Relaxed structures: ZrTa3C4

In ZrTa3C4, every Ta atom was replaced by Ti, Nb or Mo. Each began in the structure of ZrTa3C4, and the atoms and the lattice relaxed within its symmetry.

ZrTa3C4 (I4/mmm), relaxed in AM05 (VASP):
{"group": "I4/mmm", "cell": {"a": 4.484, "c": 8.969}, "sites": [["C", "4c", 0, 0.5, 0], ["C", "4e", 0, 0, 0.2529], ["Ta", "2b", 0, 0, 0.5], ["Ta", "4d", 0, 0.5, 0.25], ["Zr", "2a", 0, 0, 0]]}

ZrTa3C4 (I4/mmm), relaxed in GAM (VASP):
{"group": "I4/mmm", "cell": {"a": 4.487, "c": 8.975}, "sites": [["C", "4c", 0, 0.5, 0], ["C", "4e", 0, 0, 0.2529], ["Ta", "2b", 0, 0, 0.5], ["Ta", "4d", 0, 0.5, 0.25], ["Zr", "2a", 0, 0, 0]]}

ZrTa3C4 (I4/mmm), relaxed in r2SCAN+D3(BJ)-ATM (our DFT code):
{"group": "I4/mmm", "cell": {"a": 4.507, "c": 9.016}, "sites": [["C", "4c", 0, 0.5, 0], ["C", "4e", 0, 0, 0.2531], ["Ta", "2b", 0, 0, 0.5], ["Ta", "4d", 0, 0.5, 0.25], ["Zr", "2a", 0, 0, 0]]}

ZrTa3C4 (I4/mmm), relaxed in HSE06 (our DFT code):
{"group": "I4/mmm", "cell": {"a": 4.505, "c": 8.986}, "sites": [["C", "4c", 0, 0.5, 0], ["C", "4e", 0, 0, 0.2524], ["Ta", "2b", 0, 0, 0.5], ["Ta", "4d", 0, 0.5, 0.25], ["Zr", "2a", 0, 0, 0]]}

ZrTi3C4 (I4/mmm), relaxed in r2SCAN (our DFT code):
{"group": "I4/mmm", "cell": {"a": 4.446, "c": 8.851}, "sites": [["C", "4c", 0, 0.5, 0], ["C", "4e", 0, 0, 0.2561], ["Ti", "2b", 0, 0, 0.5], ["Ti", "4d", 0, 0.5, 0.25], ["Zr", "2a", 0, 0, 0]]}

ZrTi3C4 (I4/mmm), relaxed in PBEsol (our DFT code):
{"group": "I4/mmm", "cell": {"a": 4.408, "c": 8.781}, "sites": [["C", "4c", 0, 0.5, 0], ["C", "4e", 0, 0, 0.2562], ["Ti", "2b", 0, 0, 0.5], ["Ti", "4d", 0, 0.5, 0.25], ["Zr", "2a", 0, 0, 0]]}

ZrTi3C4 (I4/mmm), relaxed in GAM (VASP):
{"group": "I4/mmm", "cell": {"a": 4.428, "c": 8.817}, "sites": [["C", "4c", 0, 0.5, 0], ["C", "4e", 0, 0, 0.2566], ["Ti", "2b", 0, 0, 0.5], ["Ti", "4d", 0, 0.5, 0.25], ["Zr", "2a", 0, 0, 0]]}

ZrTi3C4 (I4/mmm), relaxed in r2SCAN+D3(BJ)-ATM (our DFT code):
{"group": "I4/mmm", "cell": {"a": 4.434, "c": 8.83}, "sites": [["C", "4c", 0, 0.5, 0], ["C", "4e", 0, 0, 0.2562], ["Ti", "2b", 0, 0, 0.5], ["Ti", "4d", 0, 0.5, 0.25], ["Zr", "2a", 0, 0, 0]]}

ZrTi3C4 (I4/mmm), relaxed in HSE06 (our DFT code):
{"group": "I4/mmm", "cell": {"a": 4.423, "c": 8.803}, "sites": [["C", "4c", 0, 0.5, 0], ["C", "4e", 0, 0, 0.2563], ["Ti", "2b", 0, 0, 0.5], ["Ti", "4d", 0, 0.5, 0.25], ["Zr", "2a", 0, 0, 0]]}

ZrNb3C4 (I4/mmm), relaxed in PBEsol (our DFT code):
{"group": "I4/mmm", "cell": {"a": 4.501, "c": 8.993}, "sites": [["C", "4c", 0, 0.5, 0], ["C", "4e", 0, 0, 0.2521], ["Nb", "2b", 0, 0, 0.5], ["Nb", "4d", 0, 0.5, 0.25], ["Zr", "2a", 0, 0, 0]]}

ZrNb3C4 (I4/mmm), relaxed in AM05 (VASP):
{"group": "I4/mmm", "cell": {"a": 4.493, "c": 8.978}, "sites": [["C", "4c", 0, 0.5, 0], ["C", "4e", 0, 0, 0.2522], ["Nb", "2b", 0, 0, 0.5], ["Nb", "4d", 0, 0.5, 0.25], ["Zr", "2a", 0, 0, 0]]}

ZrNb3C4 (I4/mmm), relaxed in GAM (VASP):
{"group": "I4/mmm", "cell": {"a": 4.508, "c": 9.005}, "sites": [["C", "4c", 0, 0.5, 0], ["C", "4e", 0, 0, 0.252], ["Nb", "2b", 0, 0, 0.5], ["Nb", "4d", 0, 0.5, 0.25], ["Zr", "2a", 0, 0, 0]]}

ZrNb3C4 (I4/mmm), relaxed in r2SCAN+D3(BJ)-ATM (our DFT code):
{"group": "I4/mmm", "cell": {"a": 4.526, "c": 9.043}, "sites": [["C", "4c", 0, 0.5, 0], ["C", "4e", 0, 0, 0.252], ["Nb", "2b", 0, 0, 0.5], ["Nb", "4d", 0, 0.5, 0.25], ["Zr", "2a", 0, 0, 0]]}

ZrNb3C4 (I4/mmm), relaxed in HSE06 (our DFT code):
{"group": "I4/mmm", "cell": {"a": 4.509, "c": 9.0}, "sites": [["C", "4c", 0, 0.5, 0], ["C", "4e", 0, 0, 0.2519], ["Nb", "2b", 0, 0, 0.5], ["Nb", "4d", 0, 0.5, 0.25], ["Zr", "2a", 0, 0, 0]]}

ZrMo3C4 (I4/mmm), unstable to distortion according to a learned potential, relaxed in PBEsol (our DFT code):
{"group": "I4/mmm", "cell": {"a": 4.411, "c": 8.788}, "sites": [["C", "4c", 0, 0.5, 0], ["C", "4e", 0, 0, 0.2539], ["Mo", "2b", 0, 0, 0.5], ["Mo", "4d", 0, 0.5, 0.25], ["Zr", "2a", 0, 0, 0]]}

ZrMo3C4 (I4/mmm), unstable to distortion according to a learned potential, relaxed in GAM (VASP):
{"group": "I4/mmm", "cell": {"a": 4.415, "c": 8.788}, "sites": [["C", "4c", 0, 0.5, 0], ["C", "4e", 0, 0, 0.254], ["Mo", "2b", 0, 0, 0.5], ["Mo", "4d", 0, 0.5, 0.25], ["Zr", "2a", 0, 0, 0]]}

ZrMo3C4 (I4/mmm), unstable to distortion according to a learned potential, relaxed in r2SCAN+D3(BJ)-ATM (our DFT code):
{"group": "I4/mmm", "cell": {"a": 4.435, "c": 8.833}, "sites": [["C", "4c", 0, 0.5, 0], ["C", "4e", 0, 0, 0.2538], ["Mo", "2b", 0, 0, 0.5], ["Mo", "4d", 0, 0.5, 0.25], ["Zr", "2a", 0, 0, 0]]}

ZrMo3C4 (I4/mmm), unstable to distortion according to a learned potential, relaxed in HSE06 (our DFT code):
{"group": "I4/mmm", "cell": {"a": 4.41, "c": 8.785}, "sites": [["C", "4c", 0, 0.5, 0], ["C", "4e", 0, 0, 0.2538], ["Mo", "2b", 0, 0, 0.5], ["Mo", "4d", 0, 0.5, 0.25], ["Zr", "2a", 0, 0, 0]]}

ZrMo3C4 (I4/mmm), held on the lattice of ZrTa3C4, relaxed in r2SCAN (our DFT code):
{"group": "I4/mmm", "cell": {"a": 4.516, "c": 9.033}, "sites": [["C", "4c", 0, 0.5, 0], ["C", "4e", 0, 0, 0.2538], ["Mo", "2b", 0, 0, 0.5], ["Mo", "4d", 0, 0.5, 0.25], ["Zr", "2a", 0, 0, 0]]}

ZrMo3C4 (I4/mmm), held on the lattice of ZrTa3C4, relaxed in PBEsol (our DFT code):
{"group": "I4/mmm", "cell": {"a": 4.489, "c": 8.979}, "sites": [["C", "4c", 0, 0.5, 0], ["C", "4e", 0, 0, 0.254], ["Mo", "2b", 0, 0, 0.5], ["Mo", "4d", 0, 0.5, 0.25], ["Zr", "2a", 0, 0, 0]]}

ZrMo3C4 (I4/mmm), held on the lattice of ZrTa3C4, relaxed in GAM (VASP):
{"group": "I4/mmm", "cell": {"a": 4.487, "c": 8.975}, "sites": [["C", "4c", 0, 0.5, 0], ["C", "4e", 0, 0, 0.2539], ["Mo", "2b", 0, 0, 0.5], ["Mo", "4d", 0, 0.5, 0.25], ["Zr", "2a", 0, 0, 0]]}

ZrMo3C4 (I4/mmm), held on the lattice of ZrTa3C4, relaxed in r2SCAN+D3(BJ)-ATM (our DFT code):
{"group": "I4/mmm", "cell": {"a": 4.507, "c": 9.016}, "sites": [["C", "4c", 0, 0.5, 0], ["C", "4e", 0, 0, 0.2538], ["Mo", "2b", 0, 0, 0.5], ["Mo", "4d", 0, 0.5, 0.25], ["Zr", "2a", 0, 0, 0]]}

ZrMo3C4 (I4/mmm), held on the lattice of ZrTa3C4, relaxed in HSE06 (our DFT code):
{"group": "I4/mmm", "cell": {"a": 4.505, "c": 8.986}, "sites": [["C", "4c", 0, 0.5, 0], ["C", "4e", 0, 0, 0.2539], ["Mo", "2b", 0, 0, 0.5], ["Mo", "4d", 0, 0.5, 0.25], ["Zr", "2a", 0, 0, 0]]}
